Relaxed structures from a DFT study of Se on Sn's site in free-standing monolayer SnSe (puckered)

They can include metastable forms and reference structures, such as a clean host or a free molecule. Learned potentials proposed many of the starting structures, and made any amorphous part.

A slab (Se51Sn49, charge +2), relaxed in r2SCAN+rVV10:
100
Lattice="20.8404 0 0 0 22.4615 0 0 0 19" pbc="T T F"
Se 6.244 20.732 7.833
Sn 4.125 17.833 7.926
Sn 0.018 22.375 7.885
Sn 12.592 0.044 8.003
Sn 16.699 0.092 8.032
Sn 8.488 0.169 7.956
Sn 16.666 4.555 8.017
Sn 20.74 4.722 8.009
Sn 8.337 4.517 8.129
Sn 4.236 4.623 8.138
Sn 12.547 4.565 8.058
Sn 4.159 9.005 8.137
Sn 20.822 9.049 8.123
Sn 16.626 9.065 8.129
Sn 4.186 13.421 8.112
Sn 8.343 13.449 8.139
Sn 20.819 13.45 8.129
Sn 20.826 17.914 8.066
Sn 8.352 18.028 8.105
Sn 16.667 17.955 8.102
Sn 12.523 18.06 8.144
Se 1.965 2.783 8.187
Sn 8.314 8.946 8.161
Sn 12.47 8.981 8.167
Sn 12.447 13.485 8.19
Sn 16.618 13.496 8.17
Se 10.461 2.681 8.321
Se 14.605 2.659 8.314
Se 18.774 2.723 8.26
Se 2.075 16.04 8.347
Se 2.124 20.605 8.345
Se 14.661 20.645 8.337
Se 18.797 20.629 8.267
Se 10.447 20.668 8.309
Se 6.202 2.626 8.393
Se 6.207 7.063 8.442
Se 10.381 7.07 8.423
Se 14.58 7.149 8.408
Se 2.073 7.174 8.405
Se 18.703 7.205 8.394
Se 2.088 11.592 8.422
Se 6.281 11.596 8.443
Se 18.714 11.635 8.445
Se 6.285 16.126 8.372
Se 18.749 16.071 8.387
Sn 4.125 0.12 8.505
Se 10.411 11.586 8.471
Se 14.504 11.641 8.469
Se 10.388 16.232 8.475
Se 14.575 16.158 8.452
Sn 6.113 20.097 10.291
Se 2.044 1.881 10.364
Se 8.436 0.424 10.641
Se 0.092 0.481 10.583
Se 4.173 18.379 10.631
Se 12.557 0.398 10.684
Se 16.762 0.475 10.698
Se 12.52 4.871 10.743
Se 16.69 4.856 10.713
Se 20.806 4.939 10.675
Se 0.006 18.329 10.733
Se 4.09 4.817 10.792
Se 8.296 4.784 10.819
Se 4.172 9.348 10.814
Se 8.318 9.309 10.831
Se 16.625 9.398 10.811
Se 20.811 9.378 10.802
Se 4.182 13.843 10.782
Se 0.004 13.859 10.808
Se 8.347 13.874 10.81
Se 16.628 13.887 10.84
Se 16.741 18.428 10.778
Se 12.53 18.499 10.8
Se 8.185 18.679 10.826
Sn 18.754 2.468 10.936
Se 12.473 9.31 10.851
Se 12.448 13.941 10.87
Sn 18.807 20.227 10.932
Sn 10.511 2.296 10.993
Sn 14.671 2.307 10.989
Sn 2.076 15.669 11.031
Sn 2.035 20.234 11.015
Sn 14.65 20.325 11.025
Sn 10.559 20.491 11.001
Sn 6.43 2.252 11.055
Sn 2.067 6.741 11.074
Sn 6.175 6.655 11.116
Sn 10.416 6.697 11.091
Sn 14.594 6.738 11.069
Sn 18.768 6.775 11.063
Sn 2.079 11.208 11.1
Sn 6.251 11.192 11.121
Sn 10.384 11.168 11.141
Sn 14.543 11.214 11.139
Sn 18.725 11.236 11.118
Sn 6.247 15.695 11.057
Sn 18.74 15.729 11.073
Sn 10.39 15.752 11.128
Sn 14.566 15.771 11.124
Se 4.85 22.132 11.167

A slab (Se51Sn49, charge +2), relaxed in r2SCAN+rVV10:
100
Lattice="20.8404 0 0 0 22.4615 0 0 0 19" pbc="T T F"
Se 18.764 20.735 7.829
Sn 0.041 17.832 7.928
Sn 4.154 22.378 7.897
Sn 12.418 0.048 8.009
Sn 8.31 0.098 8.044
Sn 16.523 0.174 7.957
Sn 8.343 4.562 8.026
Sn 4.27 4.731 8.02
Sn 16.671 4.524 8.135
Sn 12.461 4.57 8.068
Sn 20.774 4.631 8.145
Sn 0.01 9.013 8.146
Sn 4.189 9.058 8.134
Sn 8.383 9.071 8.143
Sn 20.823 13.426 8.12
Sn 4.191 13.455 8.139
Sn 16.664 13.451 8.148
Sn 4.185 17.918 8.075
Sn 8.344 17.957 8.111
Sn 16.657 18.031 8.108
Se 2.207 2.789 8.192
Sn 12.538 8.986 8.178
Sn 16.695 8.952 8.171
Sn 8.393 13.502 8.182
Sn 12.563 13.489 8.203
Sn 12.488 18.064 8.151
Se 6.235 2.731 8.269
Se 10.404 2.664 8.324
Se 14.548 2.687 8.327
Se 2.046 20.609 8.349
Se 6.214 20.633 8.279
Se 10.347 20.65 8.345
Se 14.563 20.673 8.312
Se 18.811 2.633 8.399
Se 14.628 7.075 8.431
Se 2.097 7.183 8.415
Se 6.307 7.213 8.406
Se 10.429 7.155 8.42
Se 2.082 11.597 8.432
Se 2.094 16.043 8.354
Se 6.261 16.074 8.397
Se 18.722 16.128 8.377
Sn 0.047 0.125 8.51
Se 18.803 7.068 8.451
Se 6.297 11.641 8.457
Se 10.506 11.645 8.481
Se 14.598 11.587 8.483
Se 18.728 11.6 8.452
Se 10.436 16.161 8.462
Se 14.62 16.236 8.482
Sn 18.896 20.103 10.285
Se 2.126 1.881 10.366
Se 16.576 0.428 10.643
Se 4.078 0.485 10.597
Se 20.832 18.383 10.63
Se 12.452 0.402 10.69
Se 8.247 0.481 10.71
Se 4.203 4.946 10.686
Se 8.319 4.86 10.722
Se 4.161 18.333 10.74
Se 0.081 4.822 10.799
Se 16.714 4.788 10.827
Se 12.488 4.875 10.753
Se 16.693 9.312 10.842
Se 4.199 9.386 10.814
Se 8.384 9.404 10.825
Se 20.838 9.354 10.824
Se 20.826 13.849 10.79
Se 4.164 13.865 10.817
Se 16.661 13.879 10.818
Se 8.269 18.432 10.786
Se 12.48 18.505 10.807
Se 16.826 18.685 10.829
Sn 6.255 2.477 10.945
Se 12.538 9.313 10.862
Se 8.383 13.893 10.852
Se 12.563 13.946 10.882
Sn 6.202 20.23 10.944
Sn 10.339 2.311 10.997
Sn 14.5 2.298 10.999
Sn 2.092 15.675 11.039
Sn 2.129 20.236 11.019
Sn 10.36 20.33 11.033
Sn 14.452 20.498 11.004
Sn 18.579 2.26 11.06
Sn 2.102 6.748 11.084
Sn 10.413 6.741 11.081
Sn 14.592 6.701 11.098
Sn 18.835 6.658 11.124
Sn 6.244 6.782 11.074
Sn 2.089 11.215 11.11
Sn 6.285 11.244 11.13
Sn 18.757 11.197 11.13
Sn 6.269 15.734 11.083
Sn 18.761 15.7 11.064
Sn 10.446 15.776 11.135
Sn 14.62 15.759 11.136
Sn 10.468 11.219 11.151
Sn 14.626 11.17 11.154
Se 20.157 22.134 11.171

A slab (Se51Sn49, charge +2), relaxed in r2SCAN+rVV10:
100
Lattice="20.8404 0 0 0 22.4615 0 0 0 19" pbc="T T F"
Sn 8.691 0.351 7.832
Se 6.049 20.471 7.818
Sn 20.817 22.27 7.918
Sn 12.715 0.134 8.02
Sn 16.781 4.658 8.045
Sn 20.78 4.73 8.032
Sn 16.745 0.082 8.056
Sn 8.223 4.454 8.118
Sn 4.15 4.583 8.112
Sn 12.704 4.72 8.091
Sn 20.723 17.76 8.106
Sn 4.18 17.936 8.099
Sn 16.617 17.875 8.143
Sn 8.376 18.081 8.146
Se 1.925 2.741 8.194
Sn 8.264 8.917 8.179
Sn 12.385 8.894 8.197
Sn 4.18 9.029 8.157
Sn 0.069 9.146 8.162
Sn 16.754 9.192 8.198
Sn 12.399 13.423 8.233
Sn 16.518 13.383 8.209
Sn 0.086 13.548 8.212
Sn 4.267 13.53 8.171
Sn 8.355 13.453 8.179
Sn 12.522 18.041 8.161
Se 6.068 2.557 8.347
Se 10.337 2.574 8.269
Se 14.711 2.792 8.342
Se 18.806 2.761 8.299
Se 18.744 20.567 8.315
Se 10.553 20.799 8.301
Se 10.266 6.98 8.439
Se 14.431 6.995 8.416
Se 2.09 7.214 8.443
Se 18.804 7.318 8.437
Se 1.919 15.875 8.382
Se 18.615 15.937 8.44
Se 6.351 16.21 8.425
Se 1.982 20.433 8.409
Se 14.69 20.671 8.375
Se 6.164 7.039 8.451
Se 10.362 11.538 8.508
Se 14.393 11.52 8.514
Se 18.545 11.473 8.454
Se 6.288 11.625 8.495
Se 2.182 11.704 8.477
Se 14.51 16.11 8.506
Se 10.397 16.249 8.531
Sn 3.998 22.355 8.467
Sn 6.705 20.739 10.243
Se 1.999 1.816 10.369
Se 8.278 0.356 10.544
Se 0.043 0.447 10.604
Se 12.658 0.54 10.698
Se 16.809 0.501 10.718
Se 0.007 4.967 10.697
Se 16.784 4.992 10.741
Se 8.166 4.675 10.817
Se 12.366 4.722 10.78
Se 4.051 4.784 10.78
Se 4.194 9.37 10.834
Se 0.071 9.496 10.845
Se 8.366 13.879 10.846
Se 4.276 13.976 10.843
Se 4.018 18.148 10.767
Se 20.715 18.177 10.771
Se 16.682 18.385 10.815
Se 12.538 18.539 10.813
Sn 10.684 2.488 10.95
Se 12.35 9.197 10.883
Se 16.474 9.213 10.878
Se 8.266 9.272 10.855
Se 20.669 13.667 10.881
Se 16.503 13.77 10.882
Se 12.403 13.88 10.913
Se 8.232 18.776 10.858
Sn 6.229 2.286 10.999
Sn 14.797 2.394 11.013
Sn 18.825 2.464 10.971
Sn 18.781 20.143 10.986
Sn 10.659 20.557 11.002
Sn 6.13 6.622 11.122
Sn 10.324 6.619 11.098
Sn 2.085 6.763 11.104
Sn 14.755 6.905 11.086
Sn 18.868 6.861 11.104
Sn 18.876 11.394 11.132
Sn 18.658 15.589 11.129
Sn 6.334 15.797 11.111
Sn 2.239 15.878 11.072
Sn 2.015 19.999 11.097
Sn 14.684 20.335 11.06
Se 4.66 21.96 11.134
Sn 10.331 11.121 11.18
Sn 14.45 11.091 11.182
Sn 6.268 11.203 11.167
Sn 2.178 11.3 11.153
Sn 10.395 15.737 11.178
Sn 14.517 15.695 11.178

A slab (Se51Sn49), relaxed in r2SCAN+rVV10:
100
Lattice="20.8404 0 0 0 22.4615 0 0 0 19" pbc="T T F"
Se 1.539 2.317 7.619
Se 6.427 20.643 7.804
Sn 20.761 22.428 7.837
Sn 20.611 4.529 7.985
Sn 4.133 17.909 8.013
Sn 12.57 0.032 8.147
Sn 8.516 0.145 8.059
Sn 16.609 22.322 8.094
Sn 16.605 4.576 8.181
Sn 0.023 18.04 8.172
Sn 8.35 18.005 8.207
Sn 16.696 18.015 8.235
Se 18.6 2.668 8.342
Sn 12.555 4.631 8.254
Sn 8.419 4.674 8.345
Sn 0.036 9.004 8.325
Sn 4.176 13.428 8.29
Sn 8.328 13.414 8.339
Sn 0.017 13.498 8.316
Sn 12.466 17.88 8.274
Se 2.176 20.834 8.307
Sn 4.181 0.335 8.36
Se 14.565 2.699 8.445
Sn 4.172 8.941 8.363
Sn 8.328 9.027 8.408
Sn 12.518 9.114 8.416
Sn 16.692 9.098 8.376
Sn 12.511 13.579 8.433
Sn 16.68 13.568 8.365
Se 18.506 20.316 8.358
Se 14.514 20.525 8.44
Se 10.469 20.659 8.408
Se 10.495 2.755 8.479
Se 18.74 7.2 8.548
Se 2.098 16.113 8.451
Se 6.258 16.164 8.456
Se 18.834 16.17 8.489
Se 6.396 2.734 8.552
Se 2.082 7.12 8.591
Se 14.603 7.244 8.622
Se 2.092 11.614 8.598
Se 6.227 11.577 8.646
Se 18.762 11.682 8.622
Se 14.447 15.982 8.578
Sn 4.185 4.434 8.653
Se 6.243 7.085 8.698
Se 10.455 7.207 8.67
Se 10.38 11.584 8.654
Se 14.596 11.712 8.672
Se 10.322 16.097 8.656
Se 2.681 2.33 9.685
Sn 6.131 20.184 10.263
Se 20.645 0.2 10.492
Se 16.64 0.356 10.744
Se 0.049 4.713 10.653
Se 4.165 18.544 10.668
Se 8.494 0.411 10.752
Se 12.556 0.396 10.817
Se 0.091 18.522 10.808
Se 12.562 4.913 10.94
Se 16.689 4.866 10.867
Se 4.164 13.918 10.941
Se 16.567 18.237 10.901
Se 12.425 18.399 10.918
Se 8.155 18.72 10.909
Sn 18.791 2.172 10.992
Se 8.399 4.89 11.036
Se 4.132 9.322 11.037
Se 16.708 9.417 11.05
Se 20.832 9.399 10.996
Se 8.249 13.875 10.999
Se 0.048 13.961 10.974
Se 16.736 14.01 11.019
Sn 18.849 20.422 11.018
Sn 2.003 20.542 10.975
Se 4.885 22.283 11.05
Sn 10.546 2.312 11.125
Sn 14.666 2.27 11.096
Se 8.332 9.383 11.069
Se 12.545 9.454 11.09
Se 12.406 13.862 11.11
Sn 2.099 15.79 11.13
Sn 6.214 15.769 11.144
Sn 14.602 20.166 11.129
Sn 10.532 20.457 11.094
Sn 6.504 2.245 11.18
Sn 2.035 6.642 11.243
Sn 18.886 6.584 11.166
Sn 14.643 15.879 11.245
Sn 18.8 15.882 11.175
Se 4.251 4.963 11.286
Sn 10.485 6.763 11.318
Sn 14.667 6.764 11.261
Sn 2.08 11.216 11.267
Sn 6.231 11.189 11.316
Sn 10.436 11.307 11.32
Sn 14.637 11.295 11.333
Sn 18.784 11.273 11.284
Sn 10.376 15.682 11.308
Sn 6.3 6.818 11.381

A slab (Se51Sn49), relaxed in r2SCAN+rVV10:
100
Lattice="20.8404 0 0 0 22.4615 0 0 0 19" pbc="T T F"
Se 2.631 2.326 7.619
Se 18.579 20.656 7.79
Sn 4.246 22.438 7.834
Sn 16.488 0.151 8.046
Sn 4.398 4.541 7.996
Sn 0.028 17.913 7.998
Sn 12.438 0.039 8.142
Sn 8.397 22.33 8.094
Sn 8.404 4.585 8.184
Sn 4.14 18.047 8.161
Sn 8.307 18.022 8.228
Sn 16.657 18.012 8.197
Se 6.407 2.679 8.347
Sn 12.454 4.637 8.259
Sn 16.585 4.683 8.346
Sn 4.132 9.006 8.329
Sn 16.68 13.413 8.329
Sn 20.831 13.429 8.281
Sn 4.148 13.5 8.309
Sn 12.539 17.883 8.265
Se 1.991 20.846 8.298
Sn 20.829 0.349 8.35
Se 10.443 2.705 8.446
Sn 20.835 8.942 8.363
Sn 16.677 9.035 8.408
Sn 8.318 9.105 8.382
Sn 12.487 9.122 8.416
Sn 8.324 13.574 8.36
Sn 12.495 13.589 8.431
Se 2.065 16.12 8.439
Se 18.748 16.167 8.444
Se 6.503 20.318 8.354
Se 10.491 20.533 8.434
Se 14.537 20.663 8.399
Se 18.608 2.742 8.549
Se 14.512 2.761 8.48
Se 6.17 16.177 8.479
Se 2.085 7.122 8.596
Se 6.27 7.205 8.554
Se 10.404 7.25 8.628
Se 2.075 11.614 8.591
Se 14.628 11.585 8.648
Se 18.781 11.578 8.638
Se 6.243 11.686 8.618
Se 10.562 15.981 8.572
Se 14.683 16.102 8.637
Sn 20.819 4.443 8.654
Se 18.763 7.087 8.698
Se 14.55 7.215 8.67
Se 10.408 11.72 8.668
Se 1.486 2.337 9.683
Sn 18.871 20.198 10.249
Se 4.364 0.203 10.491
Se 8.367 0.361 10.745
Se 16.517 0.41 10.741
Se 4.12 4.724 10.664
Se 20.836 18.555 10.652
Se 12.451 0.399 10.814
Se 4.071 18.528 10.798
Se 8.321 4.871 10.872
Se 12.448 4.92 10.946
Se 0.002 13.921 10.931
Se 8.444 18.235 10.894
Se 12.582 18.402 10.91
Se 16.853 18.729 10.899
Sn 6.22 2.176 10.995
Se 16.606 4.899 11.038
Se 0.034 9.328 11.035
Se 4.175 9.403 10.998
Se 16.758 13.88 10.988
Se 4.114 13.969 10.965
Se 8.267 14.018 11.013
Sn 6.152 20.428 11.013
Sn 2.157 20.545 10.965
Se 20.121 22.291 11.04
Sn 10.342 2.275 11.095
Sn 14.466 2.307 11.124
Se 8.298 9.428 11.054
Se 16.677 9.388 11.068
Se 12.461 9.465 11.089
Se 12.609 13.867 11.107
Sn 2.063 15.798 11.118
Sn 18.793 15.774 11.132
Sn 10.407 20.168 11.122
Sn 14.475 20.458 11.085
Sn 18.501 2.248 11.175
Sn 2.13 6.648 11.249
Sn 6.128 6.593 11.173
Sn 6.201 15.89 11.165
Sn 10.358 15.888 11.238
Se 20.753 4.967 11.287
Sn 10.344 6.769 11.267
Sn 14.524 6.773 11.319
Sn 2.086 11.222 11.263
Sn 18.776 11.194 11.311
Sn 6.22 11.282 11.282
Sn 10.371 11.308 11.33
Sn 14.569 11.318 11.315
Sn 14.635 15.691 11.291
Sn 18.705 6.825 11.381

A slab (Se51Sn49), relaxed in r2SCAN+rVV10:
100
Lattice="20.8404 0 0 0 22.4615 0 0 0 19" pbc="T T F"
Sn 8.346 13.471 7.905
Sn 12.562 13.474 7.891
Sn 16.686 13.513 7.936
Sn 8.335 17.977 7.928
Sn 12.482 17.982 7.892
Sn 16.649 18.005 7.92
Sn 16.639 0.014 8.03
Sn 8.357 0.146 8.025
Sn 12.498 0.083 8.012
Sn 4.161 9.036 8.046
Sn 8.373 9.043 7.967
Sn 12.535 9.004 8.007
Sn 4.15 13.491 7.952
Sn 20.831 13.518 7.973
Sn 4.146 17.997 7.96
Sn 20.827 18.043 7.989
Sn 4.177 0.024 8.057
Sn 8.335 4.591 8.081
Sn 12.528 4.554 8.054
Sn 16.747 8.933 8.055
Sn 0.002 8.994 8.076
Se 14.516 16.102 8.122
Sn 20.758 0.023 8.166
Sn 16.696 4.528 8.162
Sn 4.176 4.644 8.187
Se 6.236 11.633 8.213
Se 10.434 11.619 8.166
Se 14.645 11.597 8.19
Se 6.243 16.134 8.178
Se 10.388 16.12 8.159
Se 2.075 16.152 8.221
Se 18.772 16.16 8.192
Se 14.551 20.641 8.223
Se 18.678 20.558 8.227
Se 6.26 20.68 8.161
Se 10.38 20.701 8.222
Se 10.424 2.71 8.307
Se 14.593 2.673 8.345
Se 10.439 7.15 8.292
Se 14.634 7.136 8.318
Se 6.27 7.192 8.298
Se 2.067 11.635 8.257
Se 18.754 11.665 8.255
Se 2.097 20.665 8.309
Se 6.219 2.745 8.379
Sn 0.007 4.518 8.387
Se 18.86 7.014 8.412
Se 2.067 7.186 8.414
Se 18.785 2.674 8.468
Se 2.231 2.626 8.79
Se 12.513 13.861 10.541
Se 8.376 9.466 10.617
Se 4.169 13.899 10.613
Se 8.342 13.877 10.566
Se 16.658 13.948 10.59
Se 20.832 13.924 10.633
Se 16.573 18.266 10.566
Se 4.195 18.358 10.633
Se 8.34 18.368 10.609
Se 12.445 18.365 10.56
Se 12.485 0.401 10.687
Se 16.601 0.351 10.711
Se 8.36 0.471 10.703
Se 12.52 4.941 10.719
Se 8.342 4.953 10.744
Se 12.53 9.438 10.655
Se 16.703 9.408 10.689
Se 4.182 9.46 10.701
Se 20.818 9.462 10.725
Se 0.005 18.396 10.66
Se 20.612 0.1 10.812
Se 4.377 0.257 10.813
Se 16.671 4.907 10.824
Se 4.244 5.14 10.803
Sn 6.26 15.748 10.846
Sn 10.454 15.705 10.827
Sn 14.608 15.836 10.81
Sn 6.277 20.173 10.791
Sn 2.077 11.321 10.933
Sn 6.291 11.316 10.893
Sn 10.464 11.337 10.85
Sn 14.617 11.29 10.872
Sn 18.748 11.32 10.931
Sn 2.081 15.768 10.885
Sn 18.734 15.812 10.864
Sn 14.582 20.159 10.882
Sn 10.431 20.262 10.876
Sn 18.792 20.343 10.937
Se 2.719 2.016 11
Sn 6.332 2.35 11.028
Sn 10.454 2.314 10.972
Sn 14.57 2.254 10.999
Se 0.057 4.919 11
Sn 10.442 6.809 10.965
Sn 14.615 6.793 11.001
Sn 6.304 6.938 10.99
Sn 2.072 20.231 10.964
Sn 18.744 2.1 11.109
Sn 18.793 6.744 11.107
Sn 2.115 6.882 11.1

A slab (Se51Sn49), relaxed in r2SCAN+rVV10:
100
Lattice="20.8404 0 0 0 22.4615 0 0 0 19" pbc="T T F"
Se 2.095 3.161 7.521
Sn 4.379 4.733 7.949
Sn 20.643 4.742 7.947
Se 2.086 7.267 8.223
Sn 4.204 9.151 8.243
Sn 20.812 9.15 8.233
Sn 8.3 4.437 8.262
Sn 16.708 4.437 8.25
Sn 12.504 4.538 8.273
Sn 12.504 9.055 8.336
Sn 16.613 9.153 8.346
Se 6.302 7.291 8.415
Se 18.713 7.286 8.393
Sn 8.397 9.153 8.35
Sn 8.331 22.378 8.442
Sn 16.677 22.373 8.429
Se 6.177 2.585 8.479
Se 10.429 2.634 8.492
Se 14.579 2.632 8.483
Se 18.836 2.59 8.457
Se 10.414 7.172 8.463
Se 14.597 7.174 8.46
Sn -0.002 13.631 8.501
Sn 4.175 13.631 8.511
Sn 8.36 13.586 8.542
Sn 16.651 13.59 8.528
Sn 12.502 22.435 8.485
Se 2.088 11.729 8.571
Se 6.252 11.708 8.593
Se 10.418 11.677 8.632
Se 14.592 11.677 8.619
Se 18.758 11.712 8.586
Sn 12.502 17.926 8.601
Sn 4.186 18.079 8.644
Sn 20.829 18.081 8.64
Sn 0.125 0.087 8.673
Sn 4.048 0.09 8.709
Sn 12.504 13.641 8.652
Se 10.466 16.028 8.733
Se 14.536 16.03 8.731
Sn 8.315 18.071 8.696
Sn 16.696 18.07 8.666
Se 14.564 20.546 8.745
Se 6.272 16.139 8.779
Se 18.747 16.14 8.767
Se 2.087 16.168 8.781
Se 6.375 20.443 8.779
Se 18.629 20.433 8.762
Se 2.094 20.493 8.773
Se 10.441 20.546 8.755
Se 2.066 1.94 9.538
Se 0.057 4.9 10.614
Se 4.114 4.901 10.614
Se 8.29 4.889 10.914
Se 12.508 4.923 10.949
Se 16.725 4.887 10.905
Sn 2.086 6.776 10.86
Se 0.019 9.363 10.932
Se 4.147 9.363 10.941
Sn 18.846 6.758 11.03
Se 12.509 9.342 11.021
Se 8.333 9.377 11.031
Se 16.68 9.378 11.027
Se 8.345 0.492 11.079
Se 12.507 0.482 11.119
Se 16.668 0.489 11.065
Sn 6.165 6.756 11.051
Sn 10.381 6.793 11.117
Sn 14.634 6.792 11.114
Sn 6.176 2.257 11.19
Sn 18.837 2.255 11.165
Sn 10.42 2.369 11.175
Sn 14.596 2.366 11.164
Sn 6.248 11.238 11.244
Sn 18.764 11.242 11.236
Sn 2.083 11.255 11.22
Se 8.321 13.833 11.225
Se 16.689 13.836 11.211
Se 0.009 13.868 11.181
Se 4.16 13.867 11.191
Se 20.634 0.11 11.322
Sn 10.456 11.279 11.299
Sn 14.559 11.281 11.287
Se 12.505 13.756 11.296
Se 8.472 18.19 11.341
Se 16.538 18.188 11.315
Se 12.505 18.328 11.275
Se 4.197 18.385 11.315
Se 20.813 18.384 11.31
Se 4.374 0.116 11.356
Sn 2.084 15.759 11.441
Sn 6.256 15.757 11.448
Sn 10.383 15.751 11.437
Sn 14.631 15.757 11.432
Sn 18.754 15.759 11.437
Sn 10.41 20.166 11.446
Sn 14.602 20.164 11.435
Sn 2.084 20.268 11.459
Sn 6.204 20.393 11.479
Sn 18.802 20.387 11.457

A slab (Se51Sn49, charge +1, net moment 1 μB), relaxed in r2SCAN+rVV10:
100
Lattice="20.8404 0 0 0 22.4615 0 0 0 19" pbc="T T F"
Se 2.081 3.165 7.559
Sn 4.353 4.763 8.009
Sn 20.654 4.756 8.019
Sn 8.295 4.452 8.318
Sn 16.722 4.452 8.325
Sn 12.511 4.559 8.345
Se 2.084 7.274 8.295
Sn 4.2 9.162 8.303
Sn 20.809 9.166 8.311
Se 6.309 7.293 8.438
Sn 12.509 9.033 8.362
Sn 8.402 9.153 8.399
Sn 16.613 9.154 8.414
Sn 8.327 22.404 8.441
Sn 12.509 0.003 8.487
Se 6.164 2.591 8.495
Se 10.429 2.639 8.5
Se 14.59 2.64 8.512
Se 18.85 2.586 8.51
Se 14.604 7.148 8.504
Se 10.412 7.151 8.498
Se 18.704 7.297 8.451
Sn 4.176 13.624 8.485
Sn 8.365 13.588 8.499
Sn 16.649 13.591 8.507
Sn 20.834 13.626 8.495
Sn 12.507 17.947 8.526
Sn 16.692 22.404 8.454
Se 2.083 11.716 8.563
Se 6.263 11.695 8.57
Se 10.434 11.672 8.586
Se 14.584 11.674 8.585
Se 18.749 11.694 8.579
Sn 12.507 13.64 8.628
Se 10.477 16.032 8.624
Se 14.543 16.033 8.633
Sn 4.182 18.086 8.608
Sn 8.311 18.077 8.611
Sn 16.702 18.083 8.624
Sn 20.831 18.084 8.613
Sn 0.121 0.104 8.699
Sn 4.051 0.101 8.681
Se 6.269 16.135 8.699
Se 18.742 16.136 8.706
Se 2.087 16.159 8.729
Se 6.374 20.447 8.717
Se 2.085 20.494 8.716
Se 18.646 20.45 8.739
Se 10.446 20.564 8.696
Se 14.572 20.563 8.699
Se 2.095 1.94 9.571
Se 0.053 4.912 10.69
Se 4.12 4.912 10.682
Sn 2.087 6.783 10.941
Se 8.287 4.881 10.977
Se 12.503 4.911 11.025
Se 16.727 4.883 10.983
Se 12.506 9.35 11.045
Se 0.015 9.387 11.009
Se 4.161 9.386 11.001
Se 8.344 0.474 11.094
Se 12.505 0.469 11.134
Se 16.668 0.472 11.107
Sn 6.171 6.768 11.087
Sn 18.843 6.77 11.099
Se 8.344 9.392 11.079
Se 16.666 9.395 11.093
Sn 6.173 2.244 11.206
Sn 18.844 2.24 11.222
Sn 10.419 2.361 11.186
Sn 14.596 2.359 11.198
Sn 10.378 6.791 11.164
Sn 14.633 6.788 11.17
Sn 2.088 11.287 11.227
Sn 6.259 11.272 11.235
Sn 18.754 11.273 11.245
Se 8.342 13.849 11.188
Se 16.672 13.848 11.198
Se 0.003 13.875 11.18
Se 4.173 13.873 11.17
Se 12.502 18.316 11.219
Se 4.378 0.09 11.338
Sn 10.46 11.3 11.263
Sn 14.548 11.309 11.261
Se 12.506 13.777 11.281
Sn 10.387 15.793 11.326
Sn 14.624 15.791 11.335
Se 8.483 18.18 11.27
Se 16.528 18.186 11.281
Se 4.204 18.369 11.289
Se 20.82 18.366 11.294
Se 20.643 0.093 11.354
Sn 2.089 15.778 11.396
Sn 6.264 15.777 11.372
Sn 18.749 15.778 11.379
Sn 10.412 20.172 11.384
Sn 14.594 20.171 11.387
Sn 2.091 20.261 11.402
Sn 6.216 20.389 11.417
Sn 18.806 20.386 11.441

A slab (Se51Sn49, charge +1, net moment 1 μB), relaxed in r2SCAN+rVV10:
100
Lattice="20.8404 0 0 0 22.4615 0 0 0 19" pbc="T T F"
Sn 4.184 22.446 7.909
Sn 12.496 0.04 8.016
Sn 16.615 0.008 8.046
Sn 8.357 0.123 8.004
Sn 8.407 4.618 8.019
Sn 12.54 4.553 8.042
Sn 4.15 13.484 8.038
Sn 8.333 13.464 8.006
Sn 12.536 13.474 8.019
Sn 4.147 17.957 8.005
Sn 8.322 17.96 7.997
Sn 12.465 17.965 7.984
Sn 16.623 17.97 8.018
Sn 16.68 4.509 8.139
Sn 4.279 4.757 8.107
Sn 0.002 9.02 8.124
Sn 12.564 9.044 8.095
Sn 16.721 8.976 8.114
Sn 4.152 9.056 8.07
Sn 8.389 9.081 8.057
Sn 16.699 13.517 8.076
Sn 20.829 13.505 8.067
Sn -0.002 18.011 8.054
Se 6.274 2.79 8.215
Sn 20.767 4.593 8.201
Se 14.507 16.074 8.247
Se 6.243 20.676 8.207
Se 10.373 20.672 8.243
Sn 20.736 0.007 8.254
Se 2.196 2.702 8.294
Se 10.438 2.697 8.267
Se 14.584 2.663 8.328
Se 6.241 7.171 8.297
Se 10.454 7.194 8.302
Se 2.06 11.624 8.341
Se 6.233 11.624 8.309
Se 10.411 11.58 8.274
Se 14.635 11.622 8.312
Se 2.068 16.123 8.31
Se 6.24 16.1 8.257
Se 10.375 16.114 8.281
Se 18.77 16.154 8.296
Se 14.553 20.609 8.282
Se 18.681 20.573 8.288
Se 2.095 20.666 8.284
Se 18.78 2.642 8.398
Se 14.63 7.142 8.351
Se 18.822 7.066 8.409
Se 2.078 7.168 8.375
Se 18.753 11.639 8.355
Se 2.378 2.015 10.509
Se 4.251 0.532 10.629
Se 12.472 0.402 10.689
Se 16.6 0.388 10.719
Se 8.315 0.505 10.672
Se 8.356 4.947 10.703
Se 12.51 4.927 10.714
Se 4.171 9.404 10.741
Se 8.345 9.406 10.719
Se 12.482 13.842 10.675
Se 4.166 13.877 10.706
Se 8.33 13.857 10.673
Se 16.669 13.94 10.739
Se 20.829 13.901 10.734
Se 16.56 18.266 10.67
Se 0.039 18.435 10.732
Se 4.185 18.36 10.673
Se 8.293 18.409 10.675
Se 12.425 18.383 10.651
Se 0.068 4.837 10.844
Se 16.678 4.871 10.809
Se 4.219 4.979 10.767
Se 12.531 9.411 10.761
Se 16.698 9.375 10.77
Se 20.834 9.402 10.79
Se 20.591 0.104 10.925
Sn 10.45 2.315 10.943
Sn 6.392 2.519 10.885
Sn 6.252 15.736 10.931
Sn 14.595 15.816 10.937
Sn 6.24 20.218 10.859
Sn 10.402 20.286 10.911
Sn 14.554 2.265 10.996
Sn 10.469 6.822 10.974
Sn 14.62 6.767 11.029
Sn 6.272 6.858 10.986
Sn 2.082 11.272 11.016
Sn 6.264 11.27 10.988
Sn 10.443 11.299 10.961
Sn 14.622 11.267 10.994
Sn 18.763 11.266 11.031
Sn 2.086 15.738 10.984
Sn 10.429 15.696 10.953
Sn 18.748 15.798 10.97
Sn 14.561 20.174 10.955
Sn 2.11 20.257 10.952
Sn 18.786 20.305 10.987
Sn 18.714 2.168 11.07
Sn 18.807 6.691 11.091
Sn 2.098 6.783 11.05
